Relaxed surfaces of Ni2Si (Pnma)

Miller indices refer to the conventional cell with roughly a = 5.0 Å, b = 3.7 Å, c = 7.1 Å. A slab's termination, or an adsorbate's site, needn't be the most stable one. Unless it was free, the lattice is the bulk crystal's, which may come from another functional.

A (210) slab with C added as an adsorbate (1 C, 32 Ni and 16 Si atoms), relaxed in r2SCAN with the first 24 atoms held:
49
Lattice="7.0058 0 0 0 8.8912 0 0 0 20.8367" pbc="T T F"
Si 2.597 4.342 5.704
Si 0.906 8.788 5.704
Ni 2.156 2.066 5.894
Ni 1.347 6.511 5.894
Ni 0.394 4.06 6.037
Ni 3.109 8.506 6.037
Ni 6.643 1.661 6.313
Ni 4.813 3.763 6.343
Ni 3.865 6.106 6.313
Ni 5.696 8.209 6.343
Si 4.382 1.459 6.365
Si 6.126 5.904 6.365
Si 0.833 2.854 7.832
Si 2.67 7.3 7.832
Ni 1.488 0.619 7.871
Ni 2.015 5.064 7.871
Ni 3.092 2.703 8.043
Ni 0.411 7.148 8.043
Si 6.246 0.219 8.375
Ni 3.953 0.293 8.355
Ni 5.561 2.451 8.435
Si 4.262 4.665 8.375
Ni 6.555 4.739 8.355
Ni 4.947 6.897 8.435
Ni 1.451 3.685 9.878
Si 0.759 5.919 9.945
Ni 2.043 8.16 9.86
Ni 0.45 1.385 10.02
Si 2.742 1.492 9.95
Ni 3.054 5.86 9.974
Ni 3.918 3.441 10.3
Ni 4.999 1.089 10.444
Ni 6.613 7.882 10.363
Si 6.184 3.301 10.49
Ni 5.525 5.544 10.488
Si 4.315 7.743 10.498
Ni 3.111 0.112 11.949
Ni 1.527 6.801 11.919
Ni 2.14 2.414 11.979
Ni 0.41 4.49 11.991
Si 2.687 4.669 11.959
Si 0.89 0.301 12.107
Ni 6.582 2.123 12.31
Ni 3.949 6.527 12.316
Ni 4.893 4.098 12.448
Ni 5.484 8.637 12.463
Si 4.354 1.873 12.592
Si 6.092 6.149 12.749
C 0.079 7.687 12.791

A (210) slab with C added as an adsorbate (1 C, 32 Ni and 16 Si atoms), relaxed in r2SCAN with the first 24 atoms held:
49
Lattice="7.0058 0 0 0 8.8912 0 0 0 20.8367" pbc="T T F"
Si 2.597 4.342 5.704
Si 0.906 8.788 5.704
Ni 2.156 2.066 5.894
Ni 1.347 6.511 5.894
Ni 0.394 4.06 6.037
Ni 3.109 8.506 6.037
Ni 6.643 1.661 6.313
Ni 4.813 3.763 6.343
Ni 3.865 6.106 6.313
Ni 5.696 8.209 6.343
Si 4.382 1.459 6.365
Si 6.126 5.904 6.365
Si 0.833 2.854 7.832
Si 2.67 7.3 7.832
Ni 1.488 0.619 7.871
Ni 2.015 5.064 7.871
Ni 3.092 2.703 8.043
Ni 0.411 7.148 8.043
Si 6.246 0.219 8.375
Ni 3.953 0.293 8.355
Ni 5.561 2.451 8.435
Si 4.262 4.665 8.375
Ni 6.555 4.739 8.355
Ni 4.947 6.897 8.435
Ni 1.419 3.715 9.933
Si 0.784 5.945 9.946
Ni 2.079 8.152 9.856
Ni 0.443 1.408 9.992
Si 2.73 1.481 9.96
Ni 3.097 5.849 9.985
Ni 3.903 3.427 10.25
Ni 6.625 7.89 10.338
Ni 4.971 1.081 10.45
Si 6.166 3.286 10.498
Ni 5.568 5.523 10.487
Si 4.344 7.683 10.606
Si 2.608 4.668 11.941
Ni 1.667 6.804 11.896
Ni 3.075 0.033 11.998
Si 0.836 0.233 12.002
Ni 2.204 2.4 12.006
Ni 0.288 4.561 12.082
Ni 6.576 2.086 12.3
Ni 4.195 6.34 12.437
Ni 5.564 8.656 12.438
Ni 4.67 3.89 12.471
Si 4.36 1.692 12.734
Si 6.663 6.817 12.8
C 5.692 5.281 12.925

A (210) slab with CH3 added as an adsorbate (1 C, 3 H, 32 Ni and 16 Si atoms), relaxed in r2SCAN with the first 24 atoms held:
52
Lattice="7.0058 0 0 0 8.8912 0 0 0 20.8367" pbc="T T F"
Si 2.597 4.342 5.704
Si 0.906 8.788 5.704
Ni 2.156 2.066 5.894
Ni 1.347 6.511 5.894
Ni 0.394 4.06 6.037
Ni 3.109 8.506 6.037
Ni 6.643 1.661 6.313
Ni 4.813 3.763 6.343
Ni 3.865 6.106 6.313
Ni 5.696 8.209 6.343
Si 4.382 1.459 6.365
Si 6.126 5.904 6.365
Si 0.833 2.854 7.832
Si 2.67 7.3 7.832
Ni 1.488 0.619 7.871
Ni 2.015 5.064 7.871
Ni 3.092 2.703 8.043
Ni 0.411 7.148 8.043
Si 6.246 0.219 8.375
Ni 3.953 0.293 8.355
Ni 5.561 2.451 8.435
Si 4.262 4.665 8.375
Ni 6.555 4.739 8.355
Ni 4.947 6.897 8.435
Ni 1.452 3.693 9.896
Ni 2.072 8.145 9.901
Ni 0.455 1.415 9.983
Si 2.744 1.488 9.964
Si 0.764 5.931 9.96
Ni 3.063 5.858 9.974
Ni 3.914 3.457 10.274
Ni 6.607 7.914 10.263
Ni 4.982 1.1 10.456
Si 6.168 3.304 10.498
Ni 5.551 5.564 10.546
Si 4.35 7.736 10.507
Ni 3.15 0.004 12.039
Si 0.889 0.224 11.962
Ni 2.223 2.378 11.999
Ni 0.346 4.483 12.017
Si 2.615 4.692 11.961
Ni 1.281 6.809 11.984
Ni 6.619 2.068 12.282
Ni 3.935 6.509 12.3
Ni 4.835 4.017 12.436
Ni 5.678 8.459 12.399
Si 4.433 1.738 12.66
Si 6.115 6.166 13.011
C 6.269 6.096 14.907
H 0.07 5.422 15.197
H 5.336 5.737 15.344
H 6.477 7.092 15.304

A (210) slab with CH3 added as an adsorbate (1 C, 3 H, 32 Ni and 16 Si atoms), relaxed in r2SCAN with the first 24 atoms held:
52
Lattice="7.0058 0 0 0 8.8912 0 0 0 20.8367" pbc="T T F"
Si 2.597 4.342 5.704
Si 0.906 8.788 5.704
Ni 2.156 2.066 5.894
Ni 1.347 6.511 5.894
Ni 0.394 4.06 6.037
Ni 3.109 8.506 6.037
Ni 6.643 1.661 6.313
Ni 4.813 3.763 6.343
Ni 3.865 6.106 6.313
Ni 5.696 8.209 6.343
Si 4.382 1.459 6.365
Si 6.126 5.904 6.365
Si 0.833 2.854 7.832
Si 2.67 7.3 7.832
Ni 1.488 0.619 7.871
Ni 2.015 5.064 7.871
Ni 3.092 2.703 8.043
Ni 0.411 7.148 8.043
Si 6.246 0.219 8.375
Ni 3.953 0.293 8.355
Ni 5.561 2.451 8.435
Si 4.262 4.665 8.375
Ni 6.555 4.739 8.355
Ni 4.947 6.897 8.435
Si 2.744 1.48 9.948
Ni 1.442 3.723 9.91
Si 0.759 5.931 9.947
Ni 2.035 8.146 9.877
Ni 0.45 1.414 10.006
Ni 3.06 5.858 9.977
Ni 3.922 3.435 10.34
Ni 6.587 7.874 10.327
Ni 5.011 1.088 10.438
Si 6.207 3.307 10.48
Ni 5.513 5.498 10.468
Si 4.308 7.749 10.5
Ni 2.085 2.367 11.947
Ni 1.415 6.806 11.946
Ni 3.041 0.002 12.016
Si 0.791 0.235 11.993
Si 2.655 4.682 11.961
Ni 0.366 4.487 12.113
Ni 3.956 6.514 12.307
Ni 6.52 2.137 12.368
Ni 5.549 8.635 12.433
Si 4.252 1.801 12.502
Ni 4.892 4.023 12.513
Si 6.2 6.457 12.457
C 6.447 3.533 13.932
H 0.261 4.199 14.235
H 6.623 2.563 14.426
H 5.526 3.941 14.406

A (210) slab (32 Ni and 16 Si atoms), relaxed in r2SCAN with the first 24 atoms held:
48
Lattice="7.0058 0 0 0 8.8912 0 0 0 20.8367" pbc="T T F"
Si 2.597 4.342 5.704
Si 0.906 8.788 5.704
Ni 2.156 2.066 5.894
Ni 1.347 6.511 5.894
Ni 0.394 4.06 6.037
Ni 3.109 8.506 6.037
Ni 6.643 1.661 6.313
Ni 4.813 3.763 6.343
Ni 3.865 6.106 6.313
Ni 5.696 8.209 6.343
Si 4.382 1.459 6.365
Si 6.126 5.904 6.365
Si 0.833 2.854 7.832
Si 2.67 7.3 7.832
Ni 1.488 0.619 7.871
Ni 2.015 5.064 7.871
Ni 3.092 2.703 8.043
Ni 0.411 7.148 8.043
Si 6.246 0.219 8.375
Ni 3.953 0.293 8.355
Ni 5.561 2.451 8.435
Si 4.262 4.665 8.375
Ni 6.555 4.739 8.355
Ni 4.947 6.897 8.435
Ni 1.448 3.703 9.901
Ni 2.053 8.148 9.901
Ni 0.451 1.416 9.979
Si 2.745 1.487 9.964
Si 0.757 5.933 9.964
Ni 3.05 5.862 9.979
Ni 3.914 3.45 10.295
Ni 6.592 7.896 10.294
Ni 4.994 1.087 10.466
Si 6.173 3.3 10.502
Ni 5.514 5.534 10.466
Si 4.333 7.745 10.502
Ni 3.141 0.05 12.022
Si 0.88 0.254 11.969
Ni 2.193 2.393 11.994
Ni 0.36 4.495 12.021
Si 2.62 4.699 11.969
Ni 1.305 6.84 11.995
Ni 6.612 2.096 12.298
Ni 3.893 6.542 12.298
Ni 4.844 4.09 12.445
Ni 5.663 8.534 12.443
Si 4.409 1.812 12.631
Si 6.095 6.256 12.632

A (210) slab (32 Ni and 16 Si atoms), relaxed in HSE06+D4 with the first 24 atoms held:
48
Lattice="7.0058 0 0 0 8.8912 0 0 0 20.8367" pbc="T T F"
Si 2.597 4.342 5.704
Si 0.906 8.788 5.704
Ni 2.156 2.066 5.894
Ni 1.347 6.511 5.894
Ni 0.394 4.06 6.037
Ni 3.109 8.506 6.037
Ni 6.643 1.661 6.313
Ni 4.813 3.763 6.343
Ni 3.865 6.106 6.313
Ni 5.696 8.209 6.343
Si 4.382 1.459 6.365
Si 6.126 5.904 6.365
Si 0.833 2.854 7.832
Si 2.67 7.3 7.832
Ni 1.488 0.619 7.871
Ni 2.015 5.064 7.871
Ni 3.092 2.703 8.043
Ni 0.411 7.148 8.043
Si 6.246 0.219 8.375
Ni 3.953 0.293 8.355
Ni 5.561 2.451 8.435
Si 4.262 4.665 8.375
Ni 6.555 4.739 8.355
Ni 4.947 6.897 8.435
Ni 0.458 1.425 9.943
Si 2.742 1.507 9.935
Ni 1.411 3.703 9.882
Ni 3.045 5.87 9.943
Si 0.761 5.953 9.935
Ni 2.092 8.149 9.882
Ni 3.918 3.462 10.25
Ni 6.591 7.908 10.25
Ni 4.973 1.071 10.422
Ni 5.535 5.517 10.422
Si 6.159 3.283 10.487
Si 4.35 7.729 10.487
Si 0.915 0.256 11.873
Si 2.588 4.701 11.873
Ni 3.171 0.062 11.976
Ni 2.255 2.402 11.972
Ni 0.332 4.507 11.976
Ni 1.248 6.848 11.972
Ni 6.65 2.088 12.249
Ni 3.859 6.534 12.249
Ni 4.769 4.074 12.429
Ni 5.74 8.519 12.429
Si 4.453 1.814 12.539
Si 6.056 6.259 12.539

A (210) slab with C added as an adsorbate (1 C, 32 Ni and 16 Si atoms), relaxed in HSE06+D4 with the first 24 atoms held:
49
Lattice="7.0058 0 0 0 8.8912 0 0 0 20.8367" pbc="T T F"
Si 2.597 4.342 5.704
Si 0.906 8.788 5.704
Ni 2.156 2.066 5.894
Ni 1.347 6.511 5.894
Ni 0.394 4.06 6.037
Ni 3.109 8.506 6.037
Ni 6.643 1.661 6.313
Ni 4.813 3.763 6.343
Ni 3.865 6.106 6.313
Ni 5.696 8.209 6.343
Si 4.382 1.459 6.365
Si 6.126 5.904 6.365
Si 0.833 2.854 7.832
Si 2.67 7.3 7.832
Ni 1.488 0.619 7.871
Ni 2.015 5.064 7.871
Ni 3.092 2.703 8.043
Ni 0.411 7.148 8.043
Si 6.246 0.219 8.375
Ni 3.953 0.293 8.355
Ni 5.561 2.451 8.435
Si 4.262 4.665 8.375
Ni 6.555 4.739 8.355
Ni 4.947 6.897 8.435
Ni 1.425 3.679 9.85
Ni 2.072 8.169 9.839
Si 2.749 1.503 9.924
Si 0.763 5.922 9.906
Ni 3.054 5.873 9.931
Ni 0.463 1.392 9.987
Ni 3.931 3.441 10.246
Ni 6.616 7.863 10.328
Ni 4.993 1.056 10.387
Ni 5.541 5.519 10.446
Si 6.177 3.267 10.497
Si 4.326 7.721 10.489
Ni 3.131 0.129 11.898
Ni 0.404 4.511 11.937
Si 2.684 4.674 11.85
Ni 1.527 6.774 11.861
Si 0.929 0.29 11.993
Ni 2.209 2.442 11.951
Ni 6.634 2.108 12.289
Ni 3.941 6.517 12.286
Ni 4.843 4.076 12.422
Ni 5.498 8.656 12.433
Si 4.402 1.869 12.486
Si 6.089 6.175 12.629
C 0.081 7.702 12.65

A (210) slab with CH3 added as an adsorbate (1 C, 3 H, 32 Ni and 16 Si atoms), relaxed in HSE06+D4 with the first 24 atoms held:
52
Lattice="7.0058 0 0 0 8.8912 0 0 0 20.8367" pbc="T T F"
Si 2.597 4.342 5.704
Si 0.906 8.788 5.704
Ni 2.156 2.066 5.894
Ni 1.347 6.511 5.894
Ni 0.394 4.06 6.037
Ni 3.109 8.506 6.037
Ni 6.643 1.661 6.313
Ni 4.813 3.763 6.343
Ni 3.865 6.106 6.313
Ni 5.696 8.209 6.343
Si 4.382 1.459 6.365
Si 6.126 5.904 6.365
Si 0.833 2.854 7.832
Si 2.67 7.3 7.832
Ni 1.488 0.619 7.871
Ni 2.015 5.064 7.871
Ni 3.092 2.703 8.043
Ni 0.411 7.148 8.043
Si 6.246 0.219 8.375
Ni 3.953 0.293 8.355
Ni 5.561 2.451 8.435
Si 4.262 4.665 8.375
Ni 6.555 4.739 8.355
Ni 4.947 6.897 8.435
Ni 0.459 1.417 9.949
Si 2.741 1.508 9.932
Ni 1.427 3.681 9.87
Si 0.774 5.941 9.919
Ni 3.064 5.865 9.939
Ni 2.115 8.143 9.877
Ni 3.925 3.472 10.23
Ni 6.614 7.92 10.225
Ni 4.956 1.094 10.413
Si 6.156 3.282 10.488
Ni 5.587 5.554 10.522
Si 4.374 7.722 10.496
Si 0.929 0.224 11.865
Si 2.6 4.675 11.855
Ni 1.242 6.808 11.939
Ni 3.177 0.01 11.992
Ni 2.291 2.374 11.974
Ni 0.345 4.468 11.966
Ni 6.659 2.051 12.238
Ni 3.896 6.499 12.249
Ni 4.766 3.972 12.421
Ni 5.754 8.453 12.369
Si 4.48 1.717 12.591
Si 6.101 6.176 12.847
C 6.141 6.052 14.744
H 5.299 5.453 15.099
H 0.062 5.576 15.065
H 6.072 7.046 15.19

A (210) slab with CH3 added as an adsorbate (1 C, 3 H, 32 Ni and 16 Si atoms), relaxed in HSE06+D4 with the first 24 atoms held:
52
Lattice="7.0058 0 0 0 8.8912 0 0 0 20.8367" pbc="T T F"
Si 2.597 4.342 5.704
Si 0.906 8.788 5.704
Ni 2.156 2.066 5.894
Ni 1.347 6.511 5.894
Ni 0.394 4.06 6.037
Ni 3.109 8.506 6.037
Ni 6.643 1.661 6.313
Ni 4.813 3.763 6.343
Ni 3.865 6.106 6.313
Ni 5.696 8.209 6.343
Si 4.382 1.459 6.365
Si 6.126 5.904 6.365
Si 0.833 2.854 7.832
Si 2.67 7.3 7.832
Ni 1.488 0.619 7.871
Ni 2.015 5.064 7.871
Ni 3.092 2.703 8.043
Ni 0.411 7.148 8.043
Si 6.246 0.219 8.375
Ni 3.953 0.293 8.355
Ni 5.561 2.451 8.435
Si 4.262 4.665 8.375
Ni 6.555 4.739 8.355
Ni 4.947 6.897 8.435
Si 2.744 1.5 9.921
Ni 1.416 3.729 9.89
Si 0.757 5.948 9.928
Ni 3.049 5.877 9.938
Ni 2.075 8.154 9.864
Ni 0.455 1.44 9.959
Ni 3.921 3.449 10.29
Ni 6.592 7.891 10.274
Ni 5.001 1.066 10.403
Si 6.192 3.31 10.427
Ni 5.523 5.486 10.427
Si 4.332 7.731 10.481
Si 0.876 0.284 11.871
Ni 2.172 2.401 11.948
Si 2.609 4.703 11.858
Ni 1.32 6.85 11.942
Ni 3.108 0.023 11.96
Ni 0.325 4.52 12.035
Ni 6.573 2.173 12.284
Ni 3.899 6.508 12.262
Si 4.327 1.783 12.43
Si 6.119 6.436 12.385
Ni 5.702 8.637 12.425
Ni 4.814 3.976 12.494
C 6.407 3.509 13.844
H 0.197 4.215 14.122
H 5.477 3.897 14.326
H 6.624 2.564 14.367
